Relaxed structures from a DFT study of S on As's site at the As core of the 90° Shockley partial in GaAs (F-43m)

They can include metastable forms and reference structures, such as a clean host or a free molecule. Learned potentials proposed many of the starting structures, and made any amorphous part.

The defect in the dipole's cell (As287Ga288S, net moment 1 μB), relaxed in r2SCAN:
576
Lattice="19.6274 -19.6999 0.0151 21.968 19.6999 -0.0305 0 0 16.0337" pbc="T T T"
As 20.433 -16.828 0.026
Ga 22.721 -15.997 0.021
As 15.679 -13.536 0.025
As 22.619 -13.543 0.012
Ga 17.997 -12.712 0.022
As 10.982 -10.265 0.028
As 17.966 -10.25 0.013
Ga 13.313 -9.423 0.005
Ga 20.284 -9.434 0.007
As 20.318 -6.974 0.003
Ga 29.465 -6.245 0.001
Ga 8.598 -6.128 0.022
Ga 15.7 -6.142 0.002
As 8.507 -3.667 0.025
As 36.188 -3.729 0.049
Ga 3.813 -2.873 0.023
Ga 18.186 -2.867 -0.003
As 18.527 -0.421 -0.005
As 38.147 -0.427 0.022
Ga 1.117 0.416 0.033
As 35.447 2.822 0.027
As 14.357 3.005 -0.01
Ga 37.752 3.702 0.013
Ga 16.643 3.762 -0.008
As 30.611 6.079 0.021
As 16.709 6.197 -0.001
As 23.585 6.161 -0.01
Ga 32.947 6.941 0.012
Ga 19.004 7.003 -0.009
Ga 25.919 6.967 -0.005
As 19.02 9.45 -0.001
As 25.95 9.429 -0.003
Ga 14.423 10.234 0.016
Ga 28.278 10.246 0.01
Ga 21.32 10.27 -0.007
As 21.278 12.724 -0.004
As 28.25 12.715 -0.001
Ga 16.664 13.525 0.013
Ga 23.583 13.541 -0.007
As 23.475 15.997 -0.009
Ga 18.826 16.82 0.007
Ga 31.751 -3.002 0.109
S 31.621 -0.674 0.145
As 3.465 -0.419 0.08
Ga 7.904 0.412 0.071
Ga 35.784 0.352 0.142
Ga 30.598 3.586 0.059
As 14.388 12.676 0.053
Ga 13.892 0.623 0.256
Ga 11.635 0.617 1.319
Ga 12.175 -6.06 1.95
As 12.236 -3.574 1.861
As 28.79 -0.493 1.946
Ga 24.335 0.421 1.916
As 10.971 2.937 1.9
Ga 8.705 7.018 1.945
As 16.985 -16.821 2.037
Ga 19.283 -15.988 2.031
As 19.171 -13.534 2.022
As 26.047 -13.503 1.99
Ga 14.475 -12.748 2.031
Ga 21.473 -12.714 2.014
As 14.467 -10.263 2.017
As 21.435 -10.26 2.008
As 28.309 -10.251 1.982
Ga 30.62 -9.491 1.993
Ga 9.818 -9.403 2.034
Ga 16.8 -9.433 2.019
Ga 23.736 -9.435 2.004
As 30.606 -7.066 1.99
As 16.838 -6.964 2.02
As 23.759 -6.983 2
As 9.828 -6.908 2.022
Ga 19.174 -6.151 2.01
Ga 26.063 -6.179 1.991
As 5.026 -3.677 2.035
As 19.301 -3.689 2.011
As 26.15 -3.725 1.984
Ga 21.64 -2.856 1.992
Ga 28.454 -2.942 1.987
Ga 14.676 -2.815 1.98
As 21.972 -0.409 1.974
Ga 17.49 0.425 2.019
Ga 39.289 0.422 2.002
As 4.24 2.872 2.01
As 17.715 2.88 1.997
As 24.642 2.868 1.974
Ga 34.21 3.56 2.037
Ga 20.022 3.708 1.993
Ga 27.022 3.652 1.979
Ga 6.492 3.759 1.967
Ga 13.214 3.829 1.97
As 27.095 6.125 1.99
As 34.11 6.064 2.012
As 13.271 6.246 1.996
As 20.127 6.163 1.995
Ga 29.447 6.918 2.032
Ga 15.574 7.003 2.002
Ga 22.438 6.99 1.994
As 15.576 9.439 2.013
As 22.472 9.447 1.998
As 29.467 9.412 2.013
Ga 17.867 10.261 2.002
Ga 24.789 10.267 1.999
As 17.825 12.707 2.006
As 24.761 12.729 2
Ga 20.113 13.535 2.001
Ga 27.08 13.559 2.005
As 20.003 15.984 1.999
Ga 22.284 16.815 1.993
As 21.983 19.273 1.998
Ga 32.867 -6.191 2.067
As 32.849 -3.742 2.139
Ga 7.345 -2.804 2.07
Ga 35.096 -2.798 2.054
As 15.193 -0.4 2.059
As 34.53 -0.434 2.077
Ga 4.647 0.425 2.074
As 31.764 2.711 2.073
As 7.033 -0.348 2.208
Ga 31.135 0.317 2.257
As 11.756 -0.365 3.652
Ga 11.179 -2.76 3.918
Ga 27.655 0.384 3.891
Ga 35.876 0.377 3.89
Ga 9.86 3.81 3.931
As 9.849 6.239 3.942
As 20.441 -16.824 4.035
Ga 22.729 -15.992 4.03
As 15.69 -13.535 4.03
As 22.619 -13.542 4.019
Ga 18.006 -12.711 4.024
Ga 24.908 -12.719 4.009
As 10.981 -10.273 4.033
As 17.974 -10.253 4.019
As 24.865 -10.274 4.005
Ga 27.16 -9.475 3.991
Ga 13.303 -9.395 4.012
Ga 20.29 -9.436 4.013
As 20.323 -6.979 4.009
As 27.156 -7.043 3.994
As 13.321 -6.903 3.989
Ga 29.465 -6.328 3.994
Ga 22.636 -6.152 4.002
Ga 15.677 -6.112 4.022
Ga 8.672 -6.017 4.032
As 29.467 -3.918 3.973
As 22.752 -3.697 3.995
As 36.23 -3.736 4.019
As 15.773 -3.643 4.029
As 8.696 -3.505 4.037
Ga 3.787 -2.885 4.029
Ga 25.068 -2.878 3.985
Ga 18.155 -2.847 4.011
As 3.457 -0.427 4.031
As 25.347 -0.427 3.961
As 38.218 -0.421 4.015
Ga 1.134 0.422 4.018
Ga 14.057 0.412 4.05
Ga 20.863 0.427 4.005
As 28.16 2.807 4.004
As 35.462 2.833 4.034
As 14.289 2.881 3.956
As 21.154 2.877 3.992
As 7.577 2.996 3.994
Ga 16.584 3.699 3.995
Ga 23.491 3.703 3.981
Ga 37.764 3.708 4.007
As 30.613 6.046 4.049
As 16.681 6.153 4.002
As 23.597 6.164 3.991
Ga 32.946 6.93 4.015
Ga 12.14 7.029 3.998
Ga 18.982 6.975 3.998
Ga 25.931 6.98 3.99
As 19.008 9.427 4.001
As 12.13 9.455 3.999
As 25.971 9.451 3.998
Ga 14.43 10.243 4.012
Ga 21.309 10.256 4.003
Ga 28.304 10.286 4.007
As 14.405 12.679 4.029
As 21.27 12.71 4.004
As 28.307 12.774 4.003
Ga 16.682 13.522 4.012
Ga 23.573 13.531 4.003
As 23.458 15.986 4.001
Ga 18.86 16.822 4.008
As 18.51 -0.402 4.062
Ga 30.602 3.536 4.085
Ga 31.68 -3.029 4.18
Ga 8.063 0.608 4.282
As 31.219 -0.632 4.676
Ga 10.317 0.607 5.343
As 28.907 -0.619 5.727
As 10.945 2.929 5.912
As 16.977 -16.82 6.048
Ga 19.28 -15.991 6.042
As 19.168 -13.535 6.033
As 26.046 -13.502 6.026
Ga 14.512 -12.704 6.029
Ga 21.472 -12.718 6.026
As 21.433 -10.262 6.019
As 28.31 -10.255 5.996
As 14.485 -10.235 6.014
Ga 30.612 -9.474 6.02
Ga 9.818 -9.405 6.033
Ga 16.815 -9.423 6.02
Ga 23.734 -9.438 6.008
As 16.85 -6.962 6.012
As 23.756 -6.988 6.006
As 30.609 -7.046 6.02
As 9.827 -6.911 6.034
Ga 26.063 -6.196 5.999
Ga 12.171 -6.06 6.012
Ga 19.182 -6.149 6.011
As 5.002 -3.706 6.026
As 19.307 -3.693 6.004
As 26.138 -3.749 5.992
As 12.225 -3.569 6.008
Ga 28.443 -3.015 5.955
Ga 21.643 -2.861 5.999
Ga 35.102 -2.917 6.019
Ga 7.31 -2.826 6.022
As 34.877 -0.453 5.95
As 21.97 -0.413 6.002
Ga 24.291 0.438 5.974
Ga 39.328 0.429 6.005
As 4.235 2.88 6.022
As 17.696 2.875 6.004
As 24.623 2.882 5.991
Ga 13.236 3.727 5.968
Ga 20.016 3.697 5.995
Ga 26.987 3.692 5.977
Ga 34.265 3.681 6.038
Ga 6.499 3.759 6.024
As 34.162 6.146 6.021
As 13.259 6.173 5.985
As 20.122 6.156 6.002
As 27.082 6.153 6
Ga 29.434 6.942 6.024
Ga 8.709 7.008 5.963
Ga 15.553 6.983 6.003
Ga 22.437 6.979 5.996
As 15.568 9.427 6.014
As 22.469 9.437 6.004
As 29.462 9.428 6.014
Ga 17.866 10.241 6.005
Ga 24.786 10.253 6.003
As 17.832 12.685 6.004
As 24.752 12.713 6.005
Ga 20.117 13.531 6.011
Ga 27.069 13.536 6.002
As 20.015 15.983 6.012
Ga 22.296 16.821 6.012
As 22.033 19.285 6.016
Ga 32.904 -6.266 6.066
As 32.881 -3.837 6.119
Ga 14.636 -2.785 6.056
As 6.769 -0.409 6.104
Ga 4.481 0.423 6.063
Ga 17.325 0.43 6.063
As 31.935 2.802 6.122
As 14.93 -0.333 6.194
Ga 32.623 0.422 6.387
As 10.194 -0.394 7.66
Ga 27.887 0.414 7.838
Ga 10.82 -2.787 7.92
As 25.491 -0.419 7.909
Ga 35.942 0.38 7.947
Ga 9.873 3.777 7.93
As 20.441 -16.824 8.05
Ga 22.727 -15.992 8.042
As 15.683 -13.532 8.041
As 22.626 -13.536 8.03
Ga 18.002 -12.709 8.038
Ga 24.907 -12.676 8.018
As 10.982 -10.259 8.043
As 17.969 -10.248 8.03
As 24.878 -10.234 8.014
Ga 13.313 -9.42 8.021
Ga 20.287 -9.432 8.023
Ga 27.182 -9.435 7.999
As 20.32 -6.972 8.019
As 27.201 -6.989 8.004
As 13.351 -6.945 7.996
Ga 29.507 -6.2 8.016
Ga 8.597 -6.127 8.039
Ga 15.698 -6.141 8.019
Ga 22.637 -6.15 8.01
As 36.23 -3.784 8.015
As 8.506 -3.666 8.042
As 15.823 -3.682 8.013
As 22.758 -3.69 8.003
As 29.566 -3.746 8
Ga 3.816 -2.876 8.046
Ga 18.182 -2.865 8.013
Ga 25.08 -2.861 7.986
As 18.523 -0.419 8.011
As 38.248 -0.434 8.014
Ga 20.846 0.43 7.99
As 35.456 2.822 8.041
As 7.629 2.884 8.006
As 21.142 2.878 8.003
As 28.191 2.851 7.957
As 14.357 3.005 8.006
Ga 23.477 3.709 7.995
Ga 37.764 3.709 8.028
Ga 16.642 3.765 8.007
As 30.608 6.094 8.031
As 9.841 6.208 7.961
As 16.707 6.201 8.01
As 23.584 6.164 8.006
Ga 32.945 6.949 8.02
Ga 12.14 6.986 7.987
Ga 19.003 7.003 8.008
Ga 25.918 6.97 8.008
As 12.134 9.414 7.993
As 19.019 9.449 8.015
As 25.949 9.432 8.013
Ga 14.43 10.216 8.027
Ga 28.279 10.244 8.021
Ga 21.32 10.266 8.011
As 21.28 12.72 8.017
As 28.249 12.713 8.014
Ga 16.689 13.477 8.01
Ga 23.584 13.538 8.014
As 23.479 15.994 8.016
Ga 18.855 16.801 8.017
As 3.48 -0.42 8.113
Ga 1.141 0.42 8.077
Ga 7.902 0.41 8.089
Ga 30.602 3.608 8.063
As 14.404 12.651 8.06
Ga 31.88 -3.015 8.179
Ga 13.892 0.622 8.273
As 32.447 -0.631 8.679
Ga 11.635 0.615 9.334
As 34.702 -0.608 9.815
As 12.236 -3.573 9.878
As 28.756 -0.475 9.902
Ga 24.322 0.427 9.928
As 10.971 2.935 9.916
As 19.17 -13.533 10.04
As 26.045 -13.505 10.008
Ga 14.471 -12.749 10.044
Ga 21.474 -12.713 10.032
As 14.465 -10.265 10.033
As 21.436 -10.258 10.025
As 28.304 -10.259 9.999
Ga 30.614 -9.508 10.007
Ga 16.798 -9.435 10.035
Ga 23.738 -9.432 10.02
As 30.603 -7.085 10.006
As 16.836 -6.965 10.037
As 23.763 -6.98 10.013
As 9.828 -6.906 10.038
Ga 19.172 -6.151 10.025
Ga 26.068 -6.174 10.003
Ga 12.175 -6.059 9.967
As 19.298 -3.69 10.026
As 26.158 -3.718 9.991
Ga 35.106 -3.024 10.033
Ga 21.636 -2.856 10.004
Ga 28.464 -2.935 9.993
Ga 14.676 -2.814 9.998
As 21.964 -0.407 9.987
Ga 17.49 0.428 10.038
Ga 39.275 0.428 10.038
As 4.242 2.871 10.03
As 17.715 2.883 10.013
As 24.638 2.872 9.988
Ga 34.161 3.563 10.033
Ga 20.022 3.71 10.011
Ga 27.016 3.661 9.993
Ga 6.493 3.757 9.985
Ga 13.215 3.826 9.986
As 27.092 6.131 10.006
As 34.103 6.067 10.02
As 13.271 6.243 10.013
As 20.126 6.165 10.014
Ga 29.443 6.929 10.045
Ga 8.703 7.012 9.961
Ga 15.575 6.997 10.019
Ga 22.439 6.989 10.013
As 15.578 9.431 10.032
As 22.471 9.446 10.019
As 29.466 9.419 10.028
Ga 17.869 10.253 10.024
Ga 24.789 10.265 10.019
As 17.825 12.699 10.031
As 24.761 12.726 10.021
Ga 20.114 13.528 10.023
Ga 27.081 13.555 10.024
As 20.003 15.98 10.025
Ga 22.284 16.814 10.018
As 21.97 19.272 10.032
As 16.986 -16.818 10.056
Ga 19.288 -15.986 10.052
Ga 9.818 -9.4 10.05
Ga 32.89 -6.308 10.106
As 5.027 -3.681 10.057
Ga 7.346 -2.806 10.089
As 15.194 -0.398 10.077
Ga 4.651 0.424 10.103
As 31.707 2.766 10.119
As 32.858 -3.884 10.2
As 7.037 -0.35 10.231
Ga 31.007 0.391 10.35
As 11.756 -0.364 11.669
Ga 11.18 -2.76 11.936
Ga 27.64 0.39 11.883
Ga 9.861 3.806 11.947
Ga 22.729 -15.994 12.048
As 15.674 -13.548 12.045
As 22.616 -13.545 12.037
Ga 17.995 -12.722 12.041
Ga 24.905 -12.722 12.026
As 10.982 -10.271 12.048
As 17.967 -10.261 12.035
As 24.86 -10.277 12.022
Ga 27.155 -9.481 12.008
Ga 13.303 -9.395 12.029
Ga 20.284 -9.442 12.029
As 20.32 -6.983 12.023
As 27.148 -7.05 12.007
As 13.322 -6.903 12.006
Ga 29.458 -6.342 12.007
Ga 22.632 -6.155 12.014
Ga 15.677 -6.112 12.039
Ga 8.673 -6.018 12.05
As 29.447 -3.931 11.981
As 22.747 -3.699 12.005
As 15.774 -3.643 12.046
Ga 3.785 -2.886 12.05
Ga 25.061 -2.878 11.991
Ga 18.156 -2.847 12.028
As 25.336 -0.425 11.968
As 38.067 -0.43 11.981
Ga 20.868 0.426 12.026
Ga 35.675 0.403 11.999
As 28.149 2.815 12.019
As 14.29 2.882 11.974
As 21.154 2.876 12.01
As 35.413 2.85 12.033
As 7.579 2.993 12.011
Ga 16.585 3.699 12.014
Ga 23.492 3.701 12.001
Ga 37.751 3.692 12.019
As 9.847 6.235 11.958
As 16.681 6.153 12.023
As 23.598 6.163 12.01
Ga 32.943 6.933 12.032
Ga 12.139 7.022 12.014
Ga 18.981 6.977 12.02
Ga 25.932 6.978 12.011
As 12.128 9.445 12.015
As 19.005 9.43 12.028
As 25.972 9.449 12.017
Ga 14.435 10.208 12.046
Ga 21.307 10.256 12.024
Ga 28.304 10.286 12.026
As 21.267 12.711 12.029
As 28.308 12.773 12.021
Ga 16.678 13.5 12.044
Ga 23.57 13.53 12.023
As 23.455 15.985 12.024
Ga 18.84 16.818 12.023
As 20.44 -16.827 12.055
As 36.217 -3.751 12.073
As 8.698 -3.507 12.055
As 3.445 -0.429 12.054
As 18.513 -0.401 12.08
Ga 1.116 0.417 12.05
Ga 14.057 0.413 12.068
Ga 30.574 3.591 12.124
As 30.6 6.082 12.078
As 14.412 12.635 12.083
Ga 31.661 -3.055 12.179
Ga 8.067 0.607 12.3
As 31.126 -0.653 12.608
Ga 10.322 0.608 13.364
As 28.856 -0.638 13.724
As 10.947 2.93 13.93
As 19.157 -13.544 14.049
As 26.044 -13.505 14.042
Ga 21.463 -12.725 14.042
As 21.425 -10.269 14.036
As 28.305 -10.261 14.012
As 14.482 -10.241 14.031
Ga 30.608 -9.482 14.034
Ga 16.811 -9.427 14.037
Ga 23.726 -9.446 14.023
As 30.591 -7.057 14.037
As 16.849 -6.966 14.028
As 23.744 -6.996 14.02
Ga 19.182 -6.151 14.027
Ga 26.048 -6.206 14.012
Ga 12.173 -6.06 14.03
As 26.109 -3.759 14.001
As 5.004 -3.707 14.042
As 19.309 -3.694 14.02
As 12.227 -3.569 14.025
Ga 28.411 -3.04 13.965
Ga 21.646 -2.863 14.015
Ga 7.312 -2.827 14.039
As 21.979 -0.416 14.022
Ga 24.305 0.432 14.001
Ga 39.202 0.413 14.022
As 4.236 2.879 14.039
As 17.697 2.873 14.022
As 24.623 2.877 14.013
Ga 13.237 3.728 13.987
Ga 20.017 3.695 14.013
Ga 26.987 3.682 14.005
Ga 6.5 3.758 14.041
As 27.083 6.146 14.023
As 34.152 6.138 14.037
As 13.259 6.173 14.005
As 20.124 6.154 14.02
Ga 8.707 7.004 13.978
Ga 15.556 6.977 14.029
Ga 22.438 6.977 14.015
As 15.57 9.419 14.05
As 22.47 9.435 14.023
As 29.46 9.434 14.039
Ga 17.861 10.25 14.033
Ga 24.787 10.251 14.022
As 17.82 12.699 14.048
As 24.753 12.712 14.022
Ga 20.106 13.54 14.031
Ga 27.07 13.535 14.02
As 19.994 15.996 14.035
Ga 22.278 16.826 14.027
As 21.951 19.284 14.018
As 16.957 -16.826 14.06
Ga 19.268 -16 14.055
Ga 14.505 -12.713 14.05
Ga 9.82 -9.407 14.053
As 9.829 -6.913 14.051
Ga 32.881 -6.267 14.092
As 32.841 -3.832 14.137
Ga 35.062 -2.918 14.07
Ga 14.638 -2.785 14.073
As 34.769 -0.462 14.077
As 6.772 -0.411 14.121
Ga 4.483 0.422 14.076
Ga 17.328 0.429 14.081
As 31.906 2.79 14.136
Ga 34.234 3.671 14.075
Ga 29.429 6.953 14.059
As 14.931 -0.333 14.211
Ga 32.486 0.38 14.313
As 10.195 -0.395 15.679
Ga 10.821 -2.788 15.937
As 25.512 -0.427 15.938
Ga 27.93 0.381 15.89
Ga 9.874 3.779 15.948
Ga 24.899 -12.686 16.035
As 24.866 -10.247 16.03
Ga 27.167 -9.454 16.016
As 27.167 -7.017 16.019
As 13.352 -6.947 16.013
Ga 22.635 -6.152 16.029
As 29.485 -3.813 16.011
As 15.826 -3.684 16.03
As 22.757 -3.692 16.023
Ga 25.079 -2.865 16.009
Ga 20.853 0.426 16.009
As 28.194 2.83 15.982
As 7.63 2.885 16.023
As 21.143 2.874 16.021
Ga 23.479 3.705 16.016
As 9.842 6.211 15.978
Ga 12.139 6.991 16.006
As 12.132 9.42 16.012
